Relaxed crystal structures

BaSrP2Se6 (P21), relaxed in r2SCAN+rVV10:
{"group": "P2_1", "cell": {"a": 7.011, "b": 7.867, "c": 12.133, "beta": 124.02}, "sites": [["Ba", "2a", 0.209, 0.1, -0.0005], ["Sr", "2a", 0.7874, 0.8966, 0.5], ["P", "2a", 0.1057, 0.6099, 0.8051], ["P", "2a", 0.8754, 0.3935, 0.6809], ["Se", "2a", 0.112, 0.2016, 0.6922], ["Se", "2a", 0.864, 0.8019, 0.7859], ["Se", "2a", 0.2742, 0.7012, 0.7088], ["Se", "2a", 0.7084, 0.2986, 0.7769], ["Se", "2a", 0.362, 1.0023, 0.5157], ["Se", "2a", 0.6663, 0.0154, 0.9921]]}

BaSrP2Se6 (Pc), relaxed in r2SCAN+rVV10:
{"group": "Pc", "cell": {"a": 7.011, "b": 7.883, "c": 12.127, "beta": 124.09}, "sites": [["Ba", "2a", 0.211, 0.8455, 0.25], ["Sr", "2a", 0.7905, 0.6418, 0.7502], ["P", "2a", 0.1217, 0.3568, 0.0626], ["P", "2a", 0.89, 0.1409, 0.9381], ["Se", "2a", 0.1174, 0.9403, 0.9507], ["Se", "2a", 0.8725, 0.5399, 0.0457], ["Se", "2a", 0.2852, 0.4607, 0.9672], ["Se", "2a", 0.7209, 0.0574, 0.0362], ["Se", "2a", 0.3639, 0.7434, 0.7619], ["Se", "2a", 0.6653, 0.7554, 0.2377]]}

BaCaP2Se6 (P21), relaxed in r2SCAN+rVV10:
{"group": "P2_1", "cell": {"a": 6.947, "b": 7.754, "c": 11.972, "beta": 123.75}, "sites": [["Ba", "2a", 0.2094, 0.103, 0.001], ["Ca", "2a", 0.7824, 0.889, 0.4998], ["P", "2a", 0.1045, 0.6108, 0.8001], ["P", "2a", 0.8667, 0.3941, 0.6755], ["Se", "2a", 0.0976, 0.1986, 0.6785], ["Se", "2a", 0.8647, 0.8081, 0.7814], ["Se", "2a", 0.2676, 0.6998, 0.6979], ["Se", "2a", 0.7033, 0.2973, 0.7756], ["Se", "2a", 0.3819, 0.0137, 0.5183], ["Se", "2a", 0.6667, 0.0178, 0.9939]]}
